Relaxed structures from a DFT study of acetic acid adsorbed on bare monoclinic HfO2(001)

They can include metastable forms and reference structures, such as a clean host or a free molecule. Learned potentials proposed many of the starting structures, and made any amorphous part.

A slab (32 Hf and 64 O atoms), relaxed in r2SCAN+rVV10 with the first 24 atoms held:
96
Lattice="10.179 0 0 0 10.3684 0 0 0 27" pbc="T T F"
O 4.043 3.686 5
O 9.132 3.686 5
O 4.043 8.87 5
O 9.132 8.87 5
O 1.29 1.035 5.263
O 6.38 1.035 5.263
O 1.29 6.219 5.263
O 6.38 6.219 5.263
Hf 2.806 4.949 5.895
Hf 7.896 4.949 5.895
Hf 2.806 10.133 5.895
Hf 7.896 10.133 5.895
Hf 0.106 2.399 6.099
Hf 5.196 2.399 6.099
Hf 0.106 7.583 6.099
Hf 5.196 7.583 6.099
O 1.55 3.67 6.667
O 6.64 3.67 6.667
O 1.55 8.854 6.667
O 6.64 8.854 6.667
O 3.633 1.3 6.998
O 8.723 1.3 6.998
O 3.633 6.484 6.998
O 8.723 6.484 6.998
O 3.924 3.966 7.596
O 9.014 3.966 7.596
O 3.924 9.151 7.596
O 9.014 9.151 7.596
O 0.876 1.599 7.984
O 5.965 1.599 7.984
O 0.876 6.783 7.984
O 5.965 6.783 7.984
Hf 2.46 2.817 8.473
Hf 7.55 2.817 8.473
Hf 2.46 8.001 8.473
Hf 7.55 8.001 8.473
Hf 4.744 0.24 8.817
Hf 9.834 0.24 8.817
Hf 4.744 5.424 8.817
Hf 9.834 5.424 8.817
O 1.226 4.177 9.295
O 6.316 4.177 9.295
O 1.226 9.361 9.295
O 6.316 9.361 9.295
O 3.2 1.325 9.724
O 8.289 1.325 9.724
O 3.2 6.509 9.724
O 8.289 6.509 9.724
O 3.584 3.867 10.215
O 8.674 3.867 10.215
O 3.584 9.051 10.215
O 8.674 9.051 10.215
O 0.469 1.016 10.643
O 5.558 1.016 10.643
O 0.469 6.2 10.643
O 5.558 6.2 10.643
Hf 2.04 4.952 11.121
Hf 7.129 4.952 11.121
Hf 2.04 10.136 11.121
Hf 7.129 10.136 11.121
Hf 4.324 2.375 11.466
Hf 9.413 2.375 11.466
Hf 4.324 7.559 11.466
Hf 9.413 7.559 11.466
O 0.819 3.594 11.955
O 5.909 3.594 11.955
O 0.819 8.778 11.955
O 5.909 8.778 11.955
O 2.861 1.224 12.343
O 7.95 1.225 12.343
O 2.861 6.409 12.343
O 7.95 6.409 12.343
O 3.152 3.891 12.942
O 8.242 3.891 12.942
O 3.152 9.075 12.942
O 8.242 9.075 12.942
O 0.143 1.524 13.273
O 5.233 1.524 13.272
O 0.143 6.708 13.273
O 5.233 6.708 13.273
Hf 1.587 2.795 13.84
Hf 6.676 2.795 13.84
Hf 1.587 7.98 13.841
Hf 6.677 7.979 13.84
Hf 3.976 0.244 14.044
Hf 9.065 0.244 14.044
Hf 3.976 5.428 14.044
Hf 9.066 5.428 14.044
O 0.404 4.159 14.676
O 5.493 4.159 14.676
O 0.404 9.343 14.676
O 5.493 9.343 14.676
O 2.739 1.506 14.938
O 7.829 1.506 14.938
O 2.739 6.691 14.938
O 7.829 6.69 14.938

A slab (2 C, 4 H, 32 Hf and 66 O atoms), relaxed in r2SCAN+rVV10 with the first 24 atoms held:
104
Lattice="10.179 0 0 0 10.3684 0 0 0 31" pbc="T T F"
O 4.043 3.686 5
O 9.132 3.686 5
O 4.043 8.87 5
O 9.132 8.87 5
O 1.29 1.035 5.263
O 6.38 1.035 5.263
O 1.29 6.219 5.263
O 6.38 6.219 5.263
Hf 2.806 4.949 5.895
Hf 7.896 4.949 5.895
Hf 2.806 10.133 5.895
Hf 7.896 10.133 5.895
Hf 0.106 2.399 6.099
Hf 5.196 2.399 6.099
Hf 0.106 7.583 6.099
Hf 5.196 7.583 6.099
O 1.55 3.67 6.667
O 6.64 3.67 6.667
O 1.55 8.854 6.667
O 6.64 8.854 6.667
O 3.633 1.3 6.998
O 8.723 1.3 6.998
O 3.633 6.484 6.998
O 8.723 6.484 6.998
O 3.921 3.967 7.592
O 9.016 3.96 7.588
O 3.921 9.146 7.611
O 9.015 9.156 7.581
O 0.874 1.6 7.986
O 5.971 1.58 7.994
O 0.882 6.779 7.971
O 5.977 6.766 7.958
Hf 2.46 2.815 8.473
Hf 7.553 2.814 8.474
Hf 2.454 8.002 8.486
Hf 7.561 7.985 8.456
Hf 4.755 0.225 8.836
Hf 9.823 0.244 8.821
Hf 4.733 5.438 8.801
Hf 9.852 5.411 8.808
O 1.224 4.153 9.319
O 6.293 4.166 9.291
O 6.282 9.29 9.341
O 1.238 9.385 9.298
O 3.206 1.323 9.731
O 8.272 1.315 9.741
O 3.203 6.506 9.713
O 8.309 6.495 9.699
O 8.686 9.047 10.144
O 8.651 3.844 10.192
O 3.575 3.874 10.21
O 3.599 9.063 10.254
O 0.511 6.221 10.594
O 5.6 6.262 10.595
O 0.457 1.035 10.659
O 5.548 0.989 10.678
Hf 7.126 4.947 11.079
Hf 2.044 4.979 11.132
Hf 7.123 10.066 11.142
Hf 2.056 10.181 11.116
Hf 9.472 7.604 11.414
Hf 9.344 2.34 11.501
Hf 4.327 2.392 11.454
Hf 4.403 7.59 11.493
O 0.903 8.77 11.915
O 0.661 3.729 12.001
O 5.854 3.658 11.951
O 5.912 8.822 12.143
O 2.758 1.349 12.348
O 8 6.41 12.287
O 2.915 6.469 12.326
O 7.869 1.152 12.377
O 8.395 8.966 12.766
O 8.199 3.849 12.864
O 3.075 3.955 12.908
O 3.149 9.203 13.043
O 5.331 6.63 13.231
O 0.243 6.698 13.209
O 0.014 1.544 13.316
O 5.145 1.614 13.3
Hf 1.507 2.801 13.784
Hf 7.019 7.635 13.781
Hf 1.581 8.061 13.835
Hf 6.606 2.877 13.87
Hf 9.297 5.243 13.898
Hf 3.962 5.463 14.017
Hf 8.862 0.204 14.099
Hf 3.778 0.472 14.112
O 0.34 9.38 14.634
O 5.396 4.202 14.72
O 0.51 4.161 14.789
O 7.814 1.726 14.946
O 8.06 6.348 14.898
O 2.869 6.857 14.943
O 7.181 9.399 14.937
O 2.568 1.661 15.021
O 5.034 10.079 15.447
H 4.727 7.839 15.598
O 5.701 7.914 15.613
C 6.089 9.333 15.825
C 6.514 9.565 17.247
H 6.875 0.222 17.327
H 7.307 8.87 17.515
H 5.663 9.43 17.913

A slab (2 C, 4 H, 32 Hf and 66 O atoms), relaxed in r2SCAN+rVV10 with the first 24 atoms held:
104
Lattice="10.179 0 0 0 10.3684 0 0 0 31" pbc="T T F"
O 4.043 3.686 5
O 9.132 3.686 5
O 4.043 8.87 5
O 9.132 8.87 5
O 1.29 1.035 5.263
O 6.38 1.035 5.263
O 1.29 6.219 5.263
O 6.38 6.219 5.263
Hf 2.806 4.949 5.895
Hf 7.896 4.949 5.895
Hf 2.806 10.133 5.895
Hf 7.896 10.133 5.895
Hf 0.106 2.399 6.099
Hf 5.196 2.399 6.099
Hf 0.106 7.583 6.099
Hf 5.196 7.583 6.099
O 1.55 3.67 6.667
O 6.64 3.67 6.667
O 1.55 8.854 6.667
O 6.64 8.854 6.667
O 3.633 1.3 6.998
O 8.723 1.3 6.998
O 3.633 6.484 6.998
O 8.723 6.484 6.998
O 3.921 3.969 7.596
O 9.016 3.959 7.588
O 3.923 9.147 7.61
O 9.018 9.156 7.574
O 0.875 1.6 7.984
O 5.969 1.582 7.994
O 0.881 6.779 7.972
O 5.974 6.768 7.966
Hf 2.462 2.812 8.474
Hf 7.554 2.812 8.473
Hf 2.456 8 8.483
Hf 7.563 7.986 8.453
Hf 4.752 0.226 8.837
Hf 9.826 0.241 8.816
Hf 4.732 5.438 8.809
Hf 9.855 5.407 8.807
O 1.226 4.149 9.319
O 6.296 4.167 9.293
O 6.284 9.296 9.335
O 1.241 9.384 9.292
O 3.204 1.321 9.735
O 8.274 1.312 9.736
O 3.2 6.505 9.713
O 8.307 6.491 9.701
O 8.688 9.044 10.127
O 8.655 3.841 10.192
O 3.577 3.868 10.219
O 3.599 9.064 10.252
O 0.507 6.209 10.595
O 5.589 6.252 10.622
O 0.458 1.031 10.656
O 5.549 0.992 10.679
Hf 7.125 4.94 11.08
Hf 2.047 4.973 11.136
Hf 7.134 10.076 11.129
Hf 2.051 10.171 11.118
Hf 9.461 7.594 11.4
Hf 9.356 2.342 11.499
Hf 4.325 2.384 11.465
Hf 4.395 7.599 11.502
O 0.889 8.758 11.9
O 0.678 3.716 12.006
O 5.856 3.65 11.956
O 5.915 8.835 12.131
O 7.969 6.42 12.29
O 2.913 6.461 12.321
O 7.877 1.162 12.368
O 2.768 1.33 12.357
O 8.395 8.977 12.739
O 8.199 3.862 12.864
O 3.082 3.954 12.927
O 3.132 9.178 13.03
O 0.204 6.691 13.193
O 0.029 1.542 13.31
O 5.148 1.603 13.321
O 5.285 6.711 13.288
Hf 7.019 7.654 13.747
Hf 1.525 2.787 13.796
Hf 1.549 8.044 13.832
Hf 6.593 2.894 13.874
Hf 9.289 5.237 13.919
Hf 3.927 5.495 14.039
Hf 8.865 0.215 14.084
Hf 3.797 0.422 14.113
O 0.312 9.373 14.633
O 5.394 4.225 14.726
O 0.487 4.13 14.793
O 7.814 1.741 14.942
O 8.038 6.355 14.911
O 2.679 6.743 14.929
O 7.215 9.412 14.914
O 2.584 1.618 15.019
O 5.045 9.929 15.398
O 5.86 7.864 15.785
C 6.157 9.322 15.841
H 6.473 7.395 16.371
H 6.833 0.438 17.177
C 6.576 9.748 17.221
H 7.453 9.187 17.547
H 5.753 9.598 17.919

A slab (2 C, 4 H, 32 Hf and 66 O atoms), relaxed in r2SCAN+rVV10 with the first 24 atoms held:
104
Lattice="10.179 0 0 0 10.3684 0 0 0 31" pbc="T T F"
O 4.043 3.686 5
O 9.132 3.686 5
O 4.043 8.87 5
O 9.132 8.87 5
O 1.29 1.035 5.263
O 6.38 1.035 5.263
O 1.29 6.219 5.263
O 6.38 6.219 5.263
Hf 2.806 4.949 5.895
Hf 7.896 4.949 5.895
Hf 2.806 10.133 5.895
Hf 7.896 10.133 5.895
Hf 0.106 2.399 6.099
Hf 5.196 2.399 6.099
Hf 0.106 7.583 6.099
Hf 5.196 7.583 6.099
O 1.55 3.67 6.667
O 6.64 3.67 6.667
O 1.55 8.854 6.667
O 6.64 8.854 6.667
O 3.633 1.3 6.998
O 8.723 1.3 6.998
O 3.633 6.484 6.998
O 8.723 6.484 6.998
O 3.934 3.971 7.553
O 9.017 3.965 7.602
O 3.926 9.14 7.587
O 9.014 9.16 7.599
O 0.872 1.595 7.99
O 5.966 1.594 7.974
O 0.871 6.777 8.004
O 5.963 6.786 7.986
Hf 2.483 2.801 8.445
Hf 7.561 2.799 8.472
Hf 2.463 8.001 8.479
Hf 7.557 7.991 8.468
Hf 4.769 0.213 8.81
Hf 9.825 0.249 8.828
Hf 4.732 5.42 8.802
Hf 9.844 5.405 8.841
O 1.213 4.132 9.316
O 6.34 4.202 9.264
O 6.33 9.331 9.309
O 1.216 9.365 9.297
O 3.211 1.294 9.699
O 8.271 1.292 9.71
O 3.168 6.48 9.742
O 8.278 6.495 9.746
O 3.617 3.845 10.076
O 8.699 3.855 10.225
O 3.565 9.008 10.192
O 8.679 9.029 10.213
O 5.598 1.002 10.597
O 0.472 1.04 10.696
O 0.436 6.168 10.698
O 5.521 6.184 10.662
Hf 2.087 4.92 11.1
Hf 7.13 4.963 11.072
Hf 2.047 10.116 11.097
Hf 7.159 10.164 11.12
Hf 4.375 2.404 11.377
Hf 9.503 2.457 11.548
Hf 4.254 7.507 11.523
Hf 9.401 7.567 11.474
O 6.026 3.524 11.861
O 0.761 8.786 11.942
O 5.769 8.895 11.968
O 0.869 3.67 12.086
O 2.894 1.242 12.286
O 8.022 1.275 12.334
O 2.731 6.376 12.397
O 7.807 6.501 12.377
O 3.375 3.84 12.633
O 3.087 9.068 12.856
O 8.162 9.135 12.912
O 8.268 3.974 12.954
O 5.274 1.531 13.207
O 5.083 6.768 13.323
O 0.035 6.71 13.411
O 0.145 1.715 13.463
Hf 1.978 2.63 13.751
Hf 6.669 2.833 13.807
Hf 6.5 8.079 13.774
Hf 4.09 0.138 13.928
Hf 1.521 8.037 13.865
Hf 9.04 0.322 14.033
Hf 8.724 5.643 14.025
Hf 3.704 5.338 14.152
O 5.494 4.204 14.6
O 0.308 9.396 14.682
O 5.486 9.381 14.791
O 2.864 1.236 14.918
O 2.216 4.181 14.886
O 7.751 1.505 14.955
O 7.587 6.895 15.043
O 2.737 6.956 14.958
O 8.679 4.449 15.776
H 7.356 6.248 16.288
C 8.01 4.549 16.854
O 7.311 5.58 17.122
H 7.738 2.524 17.273
C 8.041 3.425 17.814
H 9.073 3.264 18.13
H 7.401 3.613 18.669

A slab (2 C, 4 H, 32 Hf and 66 O atoms), relaxed in r2SCAN+rVV10 with the first 24 atoms held:
104
Lattice="10.179 0 0 0 10.3684 0 0 0 31" pbc="T T F"
O 4.043 3.686 5
O 9.132 3.686 5
O 4.043 8.87 5
O 9.132 8.87 5
O 1.29 1.035 5.263
O 6.38 1.035 5.263
O 1.29 6.219 5.263
O 6.38 6.219 5.263
Hf 2.806 4.949 5.895
Hf 7.896 4.949 5.895
Hf 2.806 10.133 5.895
Hf 7.896 10.133 5.895
Hf 0.106 2.399 6.099
Hf 5.196 2.399 6.099
Hf 0.106 7.583 6.099
Hf 5.196 7.583 6.099
O 1.55 3.67 6.667
O 6.64 3.67 6.667
O 1.55 8.854 6.667
O 6.64 8.854 6.667
O 3.633 1.3 6.998
O 8.723 1.3 6.998
O 3.633 6.484 6.998
O 8.723 6.484 6.998
O 3.923 3.966 7.593
O 9.014 3.96 7.591
O 3.928 9.146 7.601
O 9.013 9.156 7.58
O 0.873 1.603 7.985
O 5.97 1.58 7.999
O 0.878 6.78 7.971
O 5.977 6.767 7.961
Hf 2.463 2.811 8.472
Hf 7.55 2.818 8.478
Hf 2.462 7.994 8.476
Hf 7.56 7.989 8.46
Hf 4.753 0.219 8.837
Hf 9.822 0.246 8.816
Hf 4.739 5.436 8.801
Hf 9.85 5.411 8.811
O 1.232 4.157 9.311
O 6.293 4.165 9.304
O 1.246 9.391 9.272
O 6.277 9.285 9.357
O 3.206 1.314 9.735
O 8.275 1.324 9.737
O 3.191 6.482 9.701
O 8.303 6.499 9.71
O 8.681 9.051 10.142
O 3.583 3.852 10.215
O 8.65 3.86 10.199
O 3.605 9.046 10.221
O 0.504 6.215 10.592
O 5.592 6.257 10.602
O 0.459 1.03 10.653
O 5.541 0.983 10.694
Hf 7.113 4.944 11.104
Hf 2.065 5 11.114
Hf 2.053 10.153 11.09
Hf 7.131 10.077 11.151
Hf 9.441 7.584 11.407
Hf 4.318 2.38 11.466
Hf 9.369 2.358 11.488
Hf 4.425 7.615 11.508
O 0.888 8.742 11.861
O 5.863 3.605 11.961
O 0.689 3.749 11.986
O 5.919 8.856 12.192
O 7.959 6.423 12.317
O 2.922 6.491 12.316
O 7.899 1.164 12.365
O 2.746 1.333 12.352
O 8.401 8.974 12.765
O 8.2 3.849 12.869
O 3.108 3.97 12.907
O 3.153 9.18 12.939
O 5.35 6.638 13.218
O 0.202 6.699 13.195
O 0.054 1.598 13.295
O 5.145 1.521 13.381
Hf 1.5 2.879 13.787
Hf 1.621 7.997 13.764
Hf 6.632 2.817 13.867
Hf 9.246 5.269 13.912
Hf 7.007 7.695 13.864
Hf 4.015 5.461 14.028
Hf 8.971 0.183 14.055
Hf 3.665 0.46 14.075
O 0.492 9.412 14.565
O 5.433 4.158 14.716
O 0.461 4.186 14.8
O 7.844 1.665 14.931
O 8.017 6.356 14.931
O 2.764 6.735 14.911
O 2.558 1.717 15.012
O 7.574 9.326 15.089
O 4.433 9.61 15.548
O 5.567 7.707 15.574
H 7.098 9.678 15.843
C 4.74 8.483 16.091
H 3.085 7.778 17.153
C 4.088 8.141 17.386
H 4.637 7.352 17.892
H 3.997 9.029 18.009

A slab (2 C, 4 H, 32 Hf and 66 O atoms), relaxed in r2SCAN+rVV10 with the first 24 atoms held:
104
Lattice="10.179 0 0 0 10.3684 0 0 0 31" pbc="T T F"
O 4.043 3.686 5
O 9.132 3.686 5
O 4.043 8.87 5
O 9.132 8.87 5
O 1.29 1.035 5.263
O 6.38 1.035 5.263
O 1.29 6.219 5.263
O 6.38 6.219 5.263
Hf 2.806 4.949 5.895
Hf 7.896 4.949 5.895
Hf 2.806 10.133 5.895
Hf 7.896 10.133 5.895
Hf 0.106 2.399 6.099
Hf 5.196 2.399 6.099
Hf 0.106 7.583 6.099
Hf 5.196 7.583 6.099
O 1.55 3.67 6.667
O 6.64 3.67 6.667
O 1.55 8.854 6.667
O 6.64 8.854 6.667
O 3.633 1.3 6.998
O 8.723 1.3 6.998
O 3.633 6.484 6.998
O 8.723 6.484 6.998
O 3.929 3.961 7.582
O 9.02 3.97 7.577
O 9.012 9.149 7.596
O 3.923 9.153 7.587
O 0.875 1.581 7.996
O 5.969 1.59 7.976
O 0.881 6.774 7.976
O 5.972 6.776 7.977
Hf 2.469 2.803 8.463
Hf 7.563 2.805 8.458
Hf 2.475 7.98 8.464
Hf 7.545 8.01 8.484
Hf 4.746 0.239 8.817
Hf 9.838 0.217 8.84
Hf 4.754 5.413 8.81
Hf 9.838 5.422 8.806
O 6.306 4.138 9.306
O 1.235 4.182 9.274
O 1.196 9.287 9.35
O 6.307 9.364 9.307
O 3.165 1.291 9.725
O 8.275 1.297 9.736
O 3.216 6.492 9.705
O 8.295 6.492 9.724
O 8.682 3.827 10.148
O 3.588 3.845 10.179
O 3.591 9.04 10.174
O 8.666 9.037 10.2
O 5.551 1.05 10.634
O 5.597 6.222 10.615
O 0.433 0.979 10.677
O 0.492 6.217 10.659
Hf 2.031 4.906 11.091
Hf 7.168 4.953 11.082
Hf 2.054 10.134 11.1
Hf 7.155 10.198 11.135
Hf 4.388 7.595 11.438
Hf 4.325 2.388 11.491
Hf 9.337 2.357 11.489
Hf 9.397 7.553 11.487
O 0.814 3.513 11.893
O 5.822 3.748 12.041
O 5.914 8.855 11.966
O 0.655 9.027 12.164
O 2.834 1.207 12.325
O 2.881 6.417 12.294
O 7.971 6.389 12.328
O 7.798 1.334 12.383
O 8.279 3.901 12.747
O 3.124 3.867 12.835
O 3.194 9.017 12.829
O 8.295 9.012 12.837
O 5.174 1.591 13.291
O 0.151 6.775 13.318
O 5.285 6.753 13.259
O 0.076 1.471 13.378
Hf 1.562 2.802 13.798
Hf 6.702 2.911 13.816
Hf 1.874 7.659 13.8
Hf 9.798 9.992 13.829
Hf 4.104 5.313 13.924
Hf 6.677 8.085 13.858
Hf 3.921 0.266 14.01
Hf 8.99 5.383 14.066
O 0.488 4.237 14.561
O 5.345 4.064 14.734
O 5.402 9.381 14.708
O 1.059 9.157 14.826
O 2.706 1.534 14.918
O 7.854 6.855 14.902
O 2.893 6.443 14.97
O 7.901 4.019 15.248
O 6.98 1.485 15.378
O 8.396 10.15 15.354
C 7.454 0.46 15.901
H 7.318 4.359 15.934
C 6.982 0.011 17.24
H 6.952 9.293 17.279
H 6.012 0.44 17.471
H 7.713 0.351 17.98

A slab (2 C, 4 H, 32 Hf and 66 O atoms), relaxed in r2SCAN+rVV10 with the first 24 atoms held:
104
Lattice="10.179 0 0 0 10.3684 0 0 0 31" pbc="T T F"
O 4.043 3.686 5
O 9.132 3.686 5
O 4.043 8.87 5
O 9.132 8.87 5
O 1.29 1.035 5.263
O 6.38 1.035 5.263
O 1.29 6.219 5.263
O 6.38 6.219 5.263
Hf 2.806 4.949 5.895
Hf 7.896 4.949 5.895
Hf 2.806 10.133 5.895
Hf 7.896 10.133 5.895
Hf 0.106 2.399 6.099
Hf 5.196 2.399 6.099
Hf 0.106 7.583 6.099
Hf 5.196 7.583 6.099
O 1.55 3.67 6.667
O 6.64 3.67 6.667
O 1.55 8.854 6.667
O 6.64 8.854 6.667
O 3.633 1.3 6.998
O 8.723 1.3 6.998
O 3.633 6.484 6.998
O 8.723 6.484 6.998
O 3.929 3.962 7.583
O 9.011 3.974 7.6
O 3.931 9.152 7.573
O 9.013 9.15 7.592
O 0.874 1.591 7.995
O 5.971 1.589 7.984
O 0.872 6.777 7.989
O 5.969 6.772 7.968
Hf 2.468 2.81 8.464
Hf 7.555 2.81 8.477
Hf 2.481 7.98 8.458
Hf 7.556 7.985 8.469
Hf 4.745 0.23 8.816
Hf 9.839 0.225 8.827
Hf 4.759 5.41 8.809
Hf 9.824 5.431 8.828
O 6.311 4.146 9.314
O 1.218 4.175 9.29
O 1.212 9.316 9.31
O 6.313 9.34 9.31
O 3.185 1.303 9.721
O 8.277 1.302 9.745
O 3.208 6.475 9.699
O 8.273 6.483 9.705
O 3.61 9.033 10.136
O 3.567 3.833 10.177
O 8.668 3.838 10.211
O 8.692 9.036 10.191
O 5.606 6.224 10.605
O 0.438 0.976 10.676
O 5.545 1.021 10.657
O 0.471 6.222 10.692
Hf 2.033 4.926 11.077
Hf 7.154 4.966 11.118
Hf 2.053 10.098 11.099
Hf 7.155 10.146 11.103
Hf 4.43 7.614 11.433
Hf 9.387 2.348 11.497
Hf 4.272 2.351 11.476
Hf 9.457 7.646 11.52
O 0.761 3.608 11.933
O 5.754 3.735 11.992
O 5.963 8.818 11.99
O 0.859 8.815 12.079
O 2.77 1.206 12.336
O 2.887 6.44 12.276
O 8.041 6.42 12.31
O 7.806 1.288 12.392
O 3.269 9.028 12.733
O 3.098 3.881 12.861
O 8.165 3.916 12.883
O 8.292 9.133 12.865
O 0.021 1.551 13.338
O 5.111 1.55 13.307
O 5.281 6.749 13.257
O 0.152 6.851 13.455
Hf 1.953 7.659 13.673
Hf 1.49 2.831 13.831
Hf 6.571 2.848 13.791
Hf 4.16 5.287 13.928
Hf 6.715 8.104 13.942
Hf 3.813 0.213 14.038
Hf 9.021 5.447 14.006
Hf 8.736 0.393 14.149
O 0.319 4.176 14.679
O 5.226 9.32 14.671
O 5.488 4.13 14.804
O 2.646 1.613 14.947
O 2.862 6.383 14.897
O 7.7 6.545 14.904
O 7.667 1.753 15.017
O 2.051 9.283 15.074
O 7.763 9.335 15.364
O 0.127 10.278 15.531
C 1.279 9.971 15.867
H 7.166 9.714 16.017
C 1.77 10.274 17.236
H 2.851 10.2 17.296
H 1.428 0.892 17.539
H 1.324 9.534 17.909

A slab (32 Hf and 64 O atoms), relaxed in r2SCAN+rVV10 with the first 24 atoms held:
96
Lattice="10.179 0 0 0 10.3684 0 0 0 27" pbc="T T F"
O 4.043 3.686 5
O 9.132 3.686 5
O 4.043 8.87 5
O 9.132 8.87 5
O 1.29 1.035 5.263
O 6.38 1.035 5.263
O 1.29 6.219 5.263
O 6.38 6.219 5.263
Hf 2.806 4.949 5.895
Hf 7.896 4.949 5.895
Hf 2.806 10.133 5.895
Hf 7.896 10.133 5.895
Hf 0.106 2.399 6.099
Hf 5.196 2.399 6.099
Hf 0.106 7.583 6.099
Hf 5.196 7.583 6.099
O 1.55 3.67 6.667
O 6.64 3.67 6.667
O 1.55 8.854 6.667
O 6.64 8.854 6.667
O 3.633 1.3 6.998
O 8.723 1.3 6.998
O 3.633 6.484 6.998
O 8.723 6.484 6.998
O 3.924 3.978 7.6
O 9.018 3.956 7.588
O 3.924 9.148 7.618
O 9.022 9.155 7.551
O 0.876 1.599 7.981
O 5.962 1.594 8.001
O 0.882 6.774 7.971
O 5.965 6.779 7.986
Hf 7.573 7.984 8.448
Hf 2.466 2.808 8.467
Hf 7.551 2.822 8.482
Hf 2.469 7.976 8.475
Hf 4.762 0.226 8.846
Hf 9.806 0.245 8.791
Hf 4.736 5.438 8.829
Hf 9.864 5.395 8.814
O 1.239 4.141 9.319
O 6.308 4.185 9.298
O 6.306 9.317 9.318
O 1.24 9.383 9.261
O 3.195 1.32 9.739
O 8.257 1.3 9.737
O 3.192 6.489 9.712
O 8.311 6.482 9.699
O 8.718 9.035 10.08
O 8.662 3.829 10.194
O 3.594 3.858 10.218
O 3.602 9.053 10.279
O 0.433 1.019 10.644
O 0.523 6.194 10.595
O 5.543 0.999 10.686
O 5.574 6.237 10.687
Hf 2.009 10.158 11.041
Hf 7.152 4.947 11.094
Hf 2.063 4.966 11.142
Hf 7.183 10.102 11.106
Hf 9.484 7.595 11.388
Hf 9.346 2.331 11.537
Hf 4.342 2.401 11.464
Hf 4.419 7.622 11.564
O 5.862 3.627 11.939
O 0.974 8.718 11.899
O 0.687 3.7 11.994
O 5.955 8.856 12.082
O 2.948 6.429 12.337
O 7.996 6.436 12.279
O 7.825 1.196 12.395
O 2.768 1.272 12.355
O 8.469 9.025 12.634
O 3.072 3.923 12.933
O 8.189 3.891 12.854
O 0.198 6.694 13.194
O 3.212 9.103 13.189
O 0.003 1.566 13.321
O 5.143 1.56 13.384
O 5.246 6.878 13.457
Hf 7.065 7.814 13.747
Hf 1.41 2.874 13.828
Hf 6.622 2.874 13.871
Hf 9.188 5.321 13.94
Hf 1.547 8.012 13.873
Hf 3.635 0.519 13.993
Hf 3.947 5.498 14.046
Hf 8.779 0.155 14.17
O 0.329 9.361 14.631
O 5.411 4.22 14.688
O 0.389 4.19 14.814
O 7.966 6.438 14.914
O 7.241 9.393 14.853
O 2.51 1.655 15.018
O 7.829 1.788 14.961
O 2.665 6.684 14.963
